Relaxed structures from a DFT study of Mo on S's site beside a vacancy of S across the layer in free-standing monolayer 2H-MoS2

They can include metastable forms and reference structures, such as a clean host or a free molecule. Learned potentials proposed many of the starting structures, and made any amorphous part.

A slab (Mo37S70, charge +2), relaxed in r2SCAN+rVV10:
107
Lattice="19.0338 0 0 -9.5169 16.4837 0 0 0 19" pbc="T T F"
S 1.543 4.635 7.847
S 7.86 15.578 7.848
S 3.148 1.817 7.892
S 4.776 4.576 7.911
S 7.953 4.572 7.943
S -0.018 7.332 7.944
S 3.174 7.345 7.91
S 6.359 7.324 7.921
S 9.541 7.312 7.94
S 1.57 10.084 7.936
S 4.753 10.076 7.92
S 7.939 10.062 7.921
S 11.12 10.057 7.943
S 3.154 12.829 7.936
S 6.329 12.81 7.911
S 9.528 12.807 7.912
S -7.932 15.596 7.894
S 4.744 15.58 7.945
S 6.333 1.849 7.955
S 9.529 1.839 7.965
S 12.734 1.842 7.968
S 15.994 1.834 7.978
S -1.523 4.462 7.978
S 11.134 4.569 7.96
S 14.316 4.555 7.973
S -3.16 7.281 7.968
S 12.713 7.304 7.96
S -4.759 10.059 7.966
S -1.605 10.075 7.959
S -6.367 12.822 7.956
S -3.197 12.83 7.968
S -0.022 12.833 7.958
S -4.784 15.582 7.972
S -1.606 15.584 7.968
S 1.576 15.583 7.959
Mo 1.584 2.818 9.367
Mo 3.181 5.496 9.446
Mo 7.933 13.728 9.447
Mo 9.453 16.451 9.37
Mo 3.121 0.03 9.504
Mo 6.315 0.022 9.52
Mo 9.508 0.01 9.521
Mo 12.694 0.006 9.513
Mo 15.881 0.005 9.489
Mo 11.129 2.747 9.522
Mo 14.344 2.735 9.529
Mo 4.72 2.768 9.484
Mo 7.929 2.755 9.513
Mo -3.127 5.441 9.529
Mo 0.005 5.474 9.488
Mo 6.354 5.496 9.482
Mo 9.534 5.489 9.506
Mo 12.717 5.478 9.524
Mo -4.746 8.219 9.522
Mo -1.59 8.234 9.513
Mo 1.587 8.243 9.483
Mo 4.764 8.242 9.473
Mo 7.942 8.235 9.483
Mo 11.116 8.229 9.506
Mo -3.186 10.991 9.521
Mo -0.011 10.993 9.507
Mo 3.169 10.991 9.486
Mo 6.347 10.984 9.474
Mo 9.52 10.98 9.483
Mo 12.681 10.987 9.514
Mo -1.608 13.749 9.52
Mo 1.577 13.743 9.507
Mo 4.757 13.735 9.483
Mo -4.792 13.751 9.52
Mo 11.065 13.76 9.486
Mo -1.408 2.643 9.57
S 1.586 4.545 11.002
S 4.753 4.6 11.025
S 0.011 7.32 11.043
S 3.18 7.315 11.023
S 6.349 7.329 11.035
S 1.589 10.071 11.047
S 4.762 10.071 11.033
S 7.93 10.068 11.036
S 3.175 12.818 11.047
S 6.357 12.819 11.024
S 9.495 12.815 11.026
S 4.769 15.561 11.044
S 7.959 15.584 11.004
S 9.521 1.842 11.073
S 12.728 1.83 11.076
S 15.985 1.804 11.094
S 3.035 1.85 11.1
S 6.307 1.864 11.06
S -1.499 4.485 11.093
S 7.933 4.59 11.058
S 11.118 4.576 11.075
S 14.312 4.557 11.083
S -3.152 7.292 11.076
S 9.521 7.323 11.056
S 12.699 7.314 11.075
S -4.766 10.064 11.074
S -1.591 10.073 11.069
S 11.094 10.066 11.059
S -6.391 12.837 11.06
S -3.198 12.83 11.075
S -0.01 12.826 11.066
S -4.799 15.591 11.064
S -1.607 15.585 11.075
S 1.584 15.572 11.069
S -8.016 15.68 11.103
Mo 0.52 1.533 11.153

A slab (Mo37S70, charge +2, net moment 2 μB), relaxed in r2SCAN+rVV10:
107
Lattice="19.0338 0 0 -9.5169 16.4837 0 0 0 19" pbc="T T F"
S 3.14 1.816 7.777
S 6.327 1.848 7.848
S 1.54 4.582 7.775
S 4.761 4.571 7.828
S -0.008 7.319 7.846
S 3.171 7.321 7.835
S 6.35 7.322 7.844
S 1.583 10.074 7.849
S 4.761 10.072 7.845
S 7.936 10.071 7.844
S -6.368 12.827 7.849
S 3.17 12.823 7.849
S 6.348 12.824 7.836
S 9.524 12.822 7.83
S -7.935 15.604 7.778
S -4.759 15.568 7.83
S 4.76 15.577 7.847
S 7.905 15.606 7.777
S 9.523 1.836 7.862
S 12.725 1.837 7.866
S 15.979 1.833 7.861
S -1.53 4.475 7.861
S 7.938 4.575 7.851
S 11.12 4.573 7.862
S 14.304 4.562 7.867
S -3.16 7.291 7.866
S 9.528 7.32 7.855
S 12.702 7.314 7.862
S -4.76 10.065 7.862
S -1.592 10.069 7.857
S 11.11 10.069 7.852
S -3.181 12.82 7.854
S -0.006 12.823 7.857
S -1.59 15.575 7.853
S 1.586 15.575 7.857
Mo -0.004 0.058 9.271
Mo 1.534 2.721 9.269
Mo 3.141 0.018 9.358
Mo 6.325 0.012 9.397
Mo 9.514 0.004 9.412
Mo 12.702 0.003 9.409
Mo 15.89 0.018 9.387
Mo -1.423 2.652 9.428
Mo 7.923 2.749 9.409
Mo 11.121 2.747 9.416
Mo 14.333 2.737 9.415
Mo 4.71 2.752 9.381
Mo -3.135 5.448 9.415
Mo -0.001 5.459 9.386
Mo 3.164 5.469 9.367
Mo 6.342 5.489 9.397
Mo 9.524 5.489 9.411
Mo 12.71 5.482 9.417
Mo -4.749 8.225 9.416
Mo -1.583 8.228 9.409
Mo 1.586 8.231 9.394
Mo 4.758 8.233 9.396
Mo 7.936 8.238 9.402
Mo 11.111 8.238 9.411
Mo -3.178 10.989 9.412
Mo -0.004 10.986 9.408
Mo 3.175 10.987 9.401
Mo 6.351 10.993 9.396
Mo 9.52 10.994 9.399
Mo 12.683 10.994 9.41
Mo -4.779 13.747 9.397
Mo -1.596 13.742 9.408
Mo 1.586 13.74 9.408
Mo 4.767 13.741 9.395
Mo 7.948 13.756 9.368
Mo 11.075 13.776 9.382
S 6.301 1.844 10.945
S 1.549 4.478 10.904
S 4.739 4.573 10.934
S 0.007 7.301 10.944
S 3.168 7.293 10.937
S 6.37 12.839 10.938
S 9.512 12.84 10.936
S -6.378 12.852 10.946
S -4.792 15.587 10.933
S 4.782 15.573 10.945
S 7.998 15.649 10.905
S 2.997 1.817 10.966
S 9.517 1.835 10.963
S 12.727 1.832 10.963
S 15.987 1.822 10.974
S -1.515 4.473 10.974
S 7.926 4.579 10.961
S 11.114 4.575 10.969
S 14.306 4.56 10.967
S -3.154 7.292 10.963
S 6.343 7.321 10.952
S 9.519 7.324 10.961
S 12.697 7.318 10.969
S -4.762 10.071 10.964
S -1.588 10.067 10.963
S 1.59 10.064 10.954
S 4.764 10.069 10.95
S 7.934 10.076 10.953
S 11.1 10.077 10.962
S -3.191 12.83 10.958
S -0.005 12.823 10.96
S 3.181 12.821 10.954
S -1.604 15.579 10.958
S 1.59 15.572 10.963
S -8.005 15.726 10.966
Mo 0.422 1.59 11.225

A slab (Mo37S70), relaxed in r2SCAN+rVV10:
107
Lattice="19.0338 0 0 -9.5169 16.4837 0 0 0 19" pbc="T T F"
S 1.555 4.687 7.856
S 6.361 7.324 7.945
S 3.172 7.369 7.934
S 4.742 10.082 7.94
S 7.94 10.059 7.944
S 6.305 12.797 7.934
S 7.818 15.539 7.856
S 3.118 1.841 7.998
S 6.326 1.845 8.006
S 9.531 1.835 8.006
S 12.748 1.831 8.011
S 16.023 1.804 8.044
S -1.482 4.45 8.044
S 14.347 4.536 8.02
S 4.773 4.579 7.954
S 7.96 4.567 7.977
S 11.152 4.559 7.998
S -3.143 7.274 8.011
S -0.017 7.349 7.979
S 9.552 7.305 7.969
S 12.73 7.293 7.998
S -4.755 10.059 8.006
S -1.61 10.083 7.999
S 1.557 10.098 7.964
S 11.127 10.054 7.977
S -6.367 12.831 8.006
S -3.209 12.84 8.017
S -0.039 12.842 7.996
S 3.134 12.831 7.964
S 9.523 12.808 7.953
S -7.967 15.611 7.999
S -4.805 15.595 8.037
S -1.622 15.589 8.017
S 1.564 15.582 7.999
S 4.728 15.569 7.979
Mo 4.732 2.783 9.542
Mo 1.58 2.934 9.48
Mo 0.05 5.519 9.539
Mo 3.183 5.542 9.477
Mo 6.36 5.503 9.51
Mo 9.545 5.484 9.536
Mo 7.946 8.233 9.505
Mo 11.126 8.222 9.535
Mo 1.586 8.267 9.514
Mo 4.765 8.255 9.494
Mo -0.018 11.004 9.543
Mo 3.158 10.996 9.512
Mo 6.335 10.975 9.494
Mo 9.516 10.972 9.509
Mo 1.563 13.743 9.543
Mo 4.735 13.721 9.514
Mo 7.893 13.702 9.477
Mo 11.057 13.742 9.542
Mo 6.345 16.426 9.539
Mo 9.348 16.395 9.48
Mo 3.123 0.029 9.592
Mo 6.309 0.024 9.576
Mo 9.502 0.009 9.562
Mo -1.398 2.636 9.648
Mo 11.138 2.738 9.559
Mo 14.359 2.713 9.573
Mo 7.932 2.754 9.552
Mo -3.102 5.437 9.573
Mo 12.737 5.466 9.56
Mo -4.734 8.215 9.559
Mo -1.583 8.245 9.553
Mo -3.189 10.996 9.562
Mo 12.683 10.984 9.552
Mo -4.798 13.755 9.576
Mo -1.617 13.753 9.566
Mo 3.169 16.477 9.553
Mo 0.526 1.525 11.103
S 9.526 1.843 11.111
S 12.735 1.819 11.115
S 15.991 1.77 11.144
S 3.068 1.891 11.134
S 6.317 1.873 11.111
S -1.469 4.495 11.144
S 14.336 4.543 11.12
S 1.623 4.647 11.082
S 4.759 4.63 11.059
S 7.939 4.595 11.086
S 11.131 4.571 11.106
S -3.139 7.291 11.115
S 6.351 7.337 11.056
S 9.526 7.321 11.079
S 12.709 7.305 11.106
S 0.021 7.354 11.094
S 3.188 7.353 11.054
S -4.765 10.059 11.111
S -1.592 10.082 11.108
S 1.586 10.086 11.08
S 4.755 10.074 11.056
S 7.924 10.061 11.056
S 11.092 10.058 11.086
S -6.395 12.824 11.111
S -3.202 12.83 11.122
S -0.017 12.829 11.106
S 3.159 12.812 11.08
S 6.327 12.792 11.053
S 9.472 12.795 11.059
S 4.742 15.533 11.094
S 7.887 15.499 11.082
S -8.036 15.63 11.133
S -4.797 15.59 11.134
S -1.609 15.587 11.122
S 1.575 15.567 11.108

A slab (Mo37S70, net moment 2 μB), relaxed in r2SCAN+rVV10:
107
Lattice="19.0338 0 0 -9.5169 16.4837 0 0 0 19" pbc="T T F"
S 3.115 1.813 7.786
S 6.325 1.835 7.823
S 9.517 1.834 7.829
S 12.708 1.835 7.822
S 15.918 1.813 7.785
S -1.542 4.538 7.784
S 1.542 4.537 7.785
S 4.746 4.571 7.816
S 7.927 4.576 7.826
S 11.107 4.576 7.826
S 14.288 4.571 7.816
S -3.167 7.307 7.822
S 0 7.321 7.817
S 3.167 7.307 7.821
S 6.341 7.323 7.825
S 9.517 7.325 7.827
S 12.693 7.323 7.826
S -4.761 10.072 7.829
S -1.588 10.07 7.827
S 1.588 10.07 7.827
S 4.761 10.072 7.828
S 7.931 10.077 7.826
S 11.103 10.078 7.826
S -6.358 12.835 7.823
S -3.176 12.821 7.828
S 0 12.82 7.829
S 3.176 12.821 7.827
S 6.358 12.835 7.822
S 9.517 12.835 7.817
S -7.944 15.627 7.787
S -4.763 15.57 7.818
S -1.588 15.571 7.828
S 1.588 15.571 7.827
S 4.763 15.57 7.818
S 7.945 15.627 7.787
Mo 0 0.096 9.324
Mo -1.503 2.699 9.32
Mo 1.503 2.699 9.322
Mo 3.149 0.013 9.362
Mo 6.334 0.005 9.377
Mo 9.517 0.002 9.383
Mo 12.7 0.005 9.376
Mo 15.884 0.013 9.361
Mo 4.721 2.744 9.367
Mo 7.919 2.746 9.381
Mo 11.114 2.746 9.381
Mo 14.313 2.744 9.366
Mo -3.151 5.463 9.366
Mo 0 5.468 9.359
Mo 3.151 5.463 9.366
Mo 6.335 5.488 9.378
Mo 9.517 5.492 9.381
Mo 12.699 5.488 9.378
Mo -4.752 8.232 9.381
Mo -1.585 8.229 9.376
Mo 1.585 8.229 9.375
Mo 4.752 8.232 9.38
Mo 7.929 8.242 9.381
Mo 11.105 8.242 9.381
Mo -6.349 10.999 9.381
Mo -3.174 10.987 9.382
Mo 0 10.985 9.382
Mo 3.174 10.987 9.382
Mo 6.349 10.999 9.381
Mo 9.517 11 9.378
Mo -4.768 13.743 9.377
Mo -1.589 13.738 9.383
Mo 1.589 13.738 9.382
Mo 4.768 13.743 9.376
Mo -7.948 13.77 9.367
Mo 7.948 13.77 9.367
S 3.054 1.835 10.92
S 6.313 1.837 10.929
S 9.517 1.834 10.935
S 12.721 1.837 10.929
S 15.981 1.835 10.919
S -1.53 4.474 10.918
S 1.53 4.474 10.919
S 4.736 4.566 10.922
S 7.924 4.576 10.935
S 11.11 4.576 10.935
S 14.297 4.566 10.922
S -3.161 7.295 10.928
S 0 7.304 10.922
S 3.161 7.295 10.928
S 6.339 7.321 10.934
S 9.517 7.326 10.936
S 12.694 7.32 10.935
S -4.761 10.071 10.934
S -1.588 10.064 10.934
S 1.588 10.064 10.934
S 4.761 10.071 10.934
S 7.932 10.08 10.935
S 11.101 10.08 10.935
S -6.365 12.845 10.929
S -3.18 12.823 10.935
S 0 12.82 10.936
S 3.181 12.823 10.934
S 6.365 12.845 10.929
S 9.517 12.845 10.923
S -4.777 15.578 10.924
S -1.593 15.573 10.935
S 1.593 15.573 10.935
S 4.777 15.578 10.924
S -7.993 15.668 10.921
S 7.993 15.668 10.92
Mo -0.002 1.834 11.216

A slab (Mo37S70, net moment 4 μB), relaxed in r2SCAN+rVV10:
107
Lattice="19.0338 0 0 -9.5169 16.4837 0 0 0 19" pbc="T T F"
S 15.894 1.813 7.618
S -1.553 4.557 7.62
S 3.096 1.823 7.66
S 6.324 1.832 7.678
S 9.512 1.832 7.68
S 12.697 1.834 7.668
S 1.537 4.472 7.665
S 4.74 4.567 7.679
S 7.92 4.577 7.681
S 11.097 4.579 7.675
S 14.274 4.58 7.656
S -3.171 7.316 7.669
S 0.006 7.304 7.675
S 3.162 7.289 7.685
S 6.337 7.323 7.685
S 9.51 7.33 7.682
S 12.686 7.331 7.675
S -4.761 10.077 7.681
S -1.583 10.066 7.681
S 1.593 10.062 7.687
S 4.764 10.071 7.69
S 7.93 10.083 7.685
S 11.099 10.084 7.681
S -6.356 12.84 7.678
S -3.173 12.82 7.682
S 0.006 12.816 7.685
S 3.185 12.82 7.686
S 6.372 12.849 7.685
S 9.518 12.844 7.679
S -7.964 15.641 7.661
S -4.764 15.571 7.676
S -1.586 15.568 7.682
S 1.594 15.568 7.681
S 4.778 15.573 7.673
S 8 15.666 7.665
Mo -1.535 2.714 9.124
Mo 3.149 0.014 9.225
Mo 6.336 0.002 9.233
Mo 9.52 0.001 9.235
Mo 12.706 0.007 9.227
Mo 15.903 0.03 9.209
Mo 0.055 0.165 9.21
Mo 1.477 2.618 9.209
Mo 4.723 2.74 9.229
Mo 7.918 2.745 9.235
Mo 11.109 2.747 9.23
Mo 14.299 2.753 9.206
Mo -0.004 5.441 9.21
Mo 3.144 5.442 9.231
Mo 6.331 5.487 9.237
Mo 9.511 5.494 9.234
Mo 12.691 5.494 9.224
Mo 15.869 5.469 9.207
Mo -4.755 8.236 9.23
Mo -1.584 8.222 9.228
Mo 1.585 8.218 9.235
Mo 4.749 8.227 9.241
Mo 7.926 8.245 9.239
Mo 11.101 8.247 9.234
Mo -6.349 11.003 9.235
Mo -3.171 10.985 9.235
Mo 0.004 10.98 9.238
Mo 3.178 10.986 9.241
Mo 6.353 11.006 9.241
Mo 9.517 11.006 9.237
Mo -4.765 13.743 9.233
Mo -1.584 13.735 9.236
Mo 1.595 13.737 9.238
Mo 4.778 13.75 9.235
Mo -7.943 13.773 9.229
Mo 7.962 13.789 9.231
S 3.07 1.827 10.783
S 6.318 1.832 10.787
S 9.517 1.834 10.787
S 12.719 1.841 10.775
S 15.985 1.858 10.75
S 1.517 4.431 10.777
S -1.546 4.454 10.751
S 4.736 4.561 10.787
S 7.923 4.575 10.79
S 11.106 4.578 10.784
S 14.287 4.572 10.766
S -3.166 7.294 10.776
S -0.003 7.283 10.774
S 3.157 7.283 10.788
S 6.338 7.32 10.794
S 9.515 7.328 10.79
S 12.691 7.324 10.784
S -4.76 10.072 10.787
S -1.585 10.057 10.787
S 1.589 10.058 10.791
S 4.764 10.071 10.793
S 7.933 10.084 10.794
S 11.102 10.083 10.79
S -6.36 12.845 10.787
S -3.175 12.82 10.788
S 0.005 12.818 10.791
S 3.187 12.826 10.791
S 6.374 12.857 10.788
S 9.521 12.851 10.787
S -4.772 15.576 10.784
S -1.587 15.57 10.788
S 1.6 15.575 10.787
S 4.793 15.592 10.773
S -7.979 15.662 10.782
S 8.022 15.704 10.776
Mo -0.25 1.988 11.382

A slab (Mo37S70, charge +1, net moment 1 μB), relaxed in r2SCAN+rVV10:
107
Lattice="19.0338 0 0 -9.5169 16.4837 0 0 0 19" pbc="T T F"
S 3.135 1.828 7.948
S 4.774 4.577 7.939
S 1.55 4.66 7.859
S 6.36 7.324 7.939
S 3.173 7.357 7.928
S 4.748 10.079 7.936
S 7.94 10.061 7.939
S 6.318 12.804 7.928
S 9.526 12.808 7.939
S -7.946 15.601 7.948
S 7.84 15.559 7.859
S 6.33 1.845 7.988
S 9.53 1.837 7.993
S 12.739 1.837 7.997
S 16.004 1.82 8.014
S -1.507 4.459 8.015
S 14.329 4.547 8.004
S 7.956 4.569 7.967
S 11.142 4.564 7.986
S -3.153 7.278 7.997
S -0.018 7.34 7.968
S 9.546 7.309 7.962
S 12.721 7.299 7.986
S -4.757 10.059 7.993
S -1.607 10.079 7.986
S 1.563 10.091 7.956
S 11.124 10.056 7.967
S -6.365 12.826 7.988
S -3.202 12.834 8
S -0.03 12.837 7.984
S 3.145 12.831 7.957
S -4.793 15.587 8.011
S -1.613 15.586 8
S 1.57 15.583 7.987
S 4.737 15.576 7.968
Mo 1.584 2.87 9.43
Mo 9.409 16.423 9.43
Mo 9.505 0.01 9.549
Mo 12.69 0.001 9.54
Mo 11.132 2.743 9.548
Mo 4.727 2.774 9.521
Mo 7.93 2.754 9.54
Mo 0.025 5.495 9.518
Mo 3.181 5.52 9.467
Mo 6.356 5.499 9.502
Mo 9.539 5.487 9.528
Mo 12.726 5.473 9.549
Mo -4.741 8.218 9.548
Mo -1.587 8.239 9.539
Mo 4.764 8.248 9.49
Mo 7.944 8.234 9.5
Mo 11.121 8.226 9.528
Mo 1.587 8.254 9.504
Mo -3.187 10.993 9.549
Mo -0.014 10.998 9.532
Mo 3.164 10.993 9.505
Mo 6.341 10.98 9.49
Mo 9.518 10.976 9.502
Mo 12.682 10.985 9.54
Mo 1.571 13.743 9.532
Mo 4.748 13.729 9.505
Mo 7.914 13.715 9.467
Mo 11.063 13.749 9.521
Mo 6.356 16.461 9.518
Mo 3.12 0.03 9.551
Mo 6.313 0.023 9.556
Mo -1.409 2.643 9.611
Mo 14.349 2.726 9.558
Mo -3.117 5.44 9.558
Mo -4.795 13.752 9.556
Mo -1.612 13.75 9.55
S 1.606 4.596 11.044
S 4.754 4.615 11.048
S 3.183 7.334 11.044
S 6.343 12.806 11.044
S 9.483 12.805 11.048
S 7.926 15.542 11.045
Mo 0.498 1.541 11.141
S 9.523 1.843 11.099
S 12.731 1.825 11.103
S 15.986 1.788 11.124
S 3.055 1.871 11.12
S 6.313 1.868 11.093
S -1.486 4.491 11.124
S 7.935 4.593 11.079
S 11.123 4.574 11.098
S 14.322 4.551 11.108
S -3.146 7.292 11.102
S 0.016 7.336 11.074
S 6.349 7.333 11.052
S 9.522 7.322 11.075
S 12.703 7.31 11.098
S -4.765 10.062 11.099
S -1.591 10.076 11.095
S 1.588 10.078 11.07
S 4.759 10.072 11.05
S 7.927 10.065 11.052
S 11.092 10.062 11.079
S -6.392 12.83 11.093
S -3.199 12.83 11.106
S -0.012 12.827 11.093
S 3.169 12.816 11.07
S 4.758 15.548 11.075
S -4.8 15.592 11.104
S -1.608 15.585 11.106
S 1.581 15.569 11.096
S -8.023 15.65 11.12

A slab (Mo37S70, charge +1, net moment 1 μB), relaxed in r2SCAN+rVV10:
107
Lattice="19.0338 0 0 -9.5169 16.4837 0 0 0 19" pbc="T T F"
S 3.139 1.817 7.781
S 1.538 4.584 7.779
S 4.759 4.574 7.834
S 3.169 7.322 7.839
S 6.348 7.323 7.85
S 4.759 10.073 7.849
S 7.935 10.071 7.85
S 6.346 12.825 7.839
S 9.521 12.822 7.835
S -7.936 15.603 7.781
S -4.76 15.568 7.837
S 7.901 15.607 7.779
S 6.326 1.85 7.854
S 9.523 1.84 7.867
S 12.726 1.842 7.868
S 15.973 1.837 7.863
S -1.536 4.479 7.863
S 7.938 4.577 7.858
S 11.119 4.575 7.867
S 14.3 4.564 7.869
S -3.164 7.288 7.868
S -0.012 7.32 7.852
S 9.527 7.32 7.86
S 12.7 7.314 7.868
S -4.763 10.063 7.867
S -1.596 10.068 7.862
S 1.58 10.073 7.852
S 11.108 10.068 7.859
S -6.37 12.827 7.854
S -3.183 12.819 7.859
S -0.007 12.824 7.86
S 3.169 12.825 7.852
S -1.591 15.578 7.859
S 1.586 15.578 7.862
S 4.757 15.58 7.852
Mo -0.006 0.063 9.274
Mo 1.529 2.72 9.274
Mo 3.14 0.019 9.363
Mo 6.325 0.013 9.403
Mo 9.514 0.007 9.418
Mo 12.699 0.007 9.414
Mo 15.888 0.02 9.392
Mo -1.427 2.655 9.434
Mo 11.122 2.748 9.423
Mo 14.333 2.743 9.423
Mo 4.71 2.754 9.389
Mo 7.921 2.751 9.417
Mo -3.14 5.446 9.424
Mo -0.004 5.46 9.392
Mo 3.162 5.471 9.375
Mo 6.341 5.491 9.405
Mo 9.523 5.491 9.419
Mo 12.707 5.484 9.426
Mo -4.75 8.225 9.424
Mo -1.588 8.229 9.415
Mo 1.584 8.231 9.4
Mo 4.755 8.235 9.402
Mo 7.934 8.24 9.409
Mo 11.109 8.237 9.419
Mo -3.18 10.988 9.418
Mo -0.005 10.987 9.413
Mo 3.172 10.989 9.406
Mo 6.349 10.995 9.402
Mo 9.518 10.994 9.406
Mo 12.681 10.995 9.417
Mo -4.78 13.746 9.403
Mo -1.598 13.743 9.413
Mo 1.585 13.741 9.413
Mo 4.766 13.743 9.4
Mo 7.945 13.757 9.375
Mo 11.072 13.775 9.389
S 1.546 4.479 10.908
S 4.736 4.575 10.943
S 3.165 7.296 10.946
S 6.366 12.841 10.947
S 9.509 12.841 10.943
S -4.793 15.587 10.94
S 7.995 15.653 10.909
S 2.996 1.819 10.968
S 6.301 1.846 10.955
S 9.517 1.837 10.972
S 12.726 1.834 10.974
S 15.985 1.825 10.981
S -1.519 4.474 10.981
S 7.925 4.58 10.97
S 11.113 4.575 10.979
S 14.303 4.562 10.979
S -3.156 7.292 10.974
S 0.004 7.303 10.951
S 6.341 7.323 10.96
S 9.518 7.325 10.972
S 12.697 7.319 10.979
S -4.763 10.07 10.973
S -1.59 10.068 10.97
S 1.587 10.065 10.96
S 4.761 10.072 10.957
S 7.931 10.077 10.961
S 11.098 10.077 10.971
S -3.191 12.829 10.965
S -0.006 12.824 10.966
S 3.179 12.823 10.96
S -6.379 12.851 10.955
S -1.603 15.579 10.965
S 1.589 15.573 10.969
S 4.779 15.575 10.951
S -8.008 15.727 10.968
Mo 0.411 1.594 11.221

A slab (Mo37S70, charge +1, net moment 3 μB), relaxed in r2SCAN+rVV10:
107
Lattice="19.0338 0 0 -9.5169 16.4837 0 0 0 19" pbc="T T F"
S 3.069 1.848 7.744
S 15.968 1.848 7.743
S -6.359 12.826 7.75
S 6.358 12.825 7.747
S 9.518 12.823 7.737
S -7.915 15.606 7.687
S -4.764 15.58 7.744
S 4.763 15.579 7.742
S 7.914 15.604 7.685
S 6.317 1.843 7.751
S 9.518 1.839 7.755
S 12.72 1.843 7.751
S -1.541 4.502 7.752
S 1.542 4.505 7.751
S 4.743 4.574 7.754
S 7.926 4.579 7.754
S 11.11 4.579 7.754
S 14.293 4.574 7.755
S -3.162 7.3 7.761
S 0 7.302 7.765
S 3.163 7.301 7.759
S 6.34 7.322 7.755
S 9.518 7.324 7.755
S 12.695 7.321 7.757
S -4.759 10.066 7.759
S -1.588 10.063 7.76
S 1.587 10.063 7.759
S 4.76 10.066 7.758
S 7.931 10.071 7.752
S 11.105 10.071 7.753
S -3.179 12.821 7.755
S 0 12.82 7.756
S 3.178 12.821 7.753
S -1.589 15.575 7.753
S 1.59 15.575 7.752
Mo -0.002 0.061 9.174
Mo 3.144 0.028 9.282
Mo 6.332 0.011 9.303
Mo 9.517 0.006 9.307
Mo 12.703 0.011 9.302
Mo 15.891 0.026 9.281
Mo -1.443 2.697 9.302
Mo 1.449 2.701 9.303
Mo 7.918 2.749 9.308
Mo 11.118 2.749 9.308
Mo 14.321 2.75 9.305
Mo 4.716 2.751 9.304
Mo 0.001 5.447 9.316
Mo -3.149 5.459 9.315
Mo 3.15 5.46 9.313
Mo 6.336 5.49 9.31
Mo 9.518 5.492 9.31
Mo 12.699 5.489 9.312
Mo -4.752 8.229 9.315
Mo -1.585 8.225 9.316
Mo 1.586 8.226 9.315
Mo 4.753 8.229 9.313
Mo 7.93 8.239 9.311
Mo 11.105 8.239 9.311
Mo -6.349 10.995 9.31
Mo -3.176 10.988 9.312
Mo 0 10.984 9.312
Mo 3.176 10.987 9.311
Mo 6.35 10.994 9.309
Mo 9.517 10.993 9.305
Mo -4.773 13.748 9.302
Mo -1.591 13.741 9.308
Mo 1.591 13.741 9.307
Mo 4.773 13.747 9.301
Mo 7.951 13.76 9.288
Mo 11.082 13.762 9.29
S 9.516 12.835 10.848
S -4.781 15.587 10.846
S 4.782 15.586 10.845
S -7.991 15.688 10.839
S 7.989 15.682 10.834
S 3.054 1.846 10.858
S 6.315 1.84 10.859
S 9.518 1.837 10.861
S 12.721 1.839 10.859
S 15.983 1.844 10.857
S -1.539 4.486 10.874
S 1.542 4.489 10.875
S 4.745 4.568 10.863
S 7.926 4.576 10.865
S 11.109 4.576 10.866
S 14.291 4.567 10.864
S -3.163 7.298 10.869
S 0.001 7.301 10.867
S 3.165 7.299 10.868
S 6.342 7.321 10.868
S 9.517 7.323 10.867
S 12.693 7.32 10.869
S -4.761 10.071 10.866
S -1.588 10.068 10.867
S 1.589 10.067 10.866
S 4.762 10.071 10.864
S 7.933 10.076 10.864
S 11.101 10.076 10.865
S -6.367 12.844 10.854
S -3.183 12.828 10.861
S 0 12.824 10.862
S 3.184 12.828 10.86
S 6.367 12.843 10.853
S -1.593 15.577 10.86
S 1.594 15.577 10.859
Mo 0.013 1.344 11.315
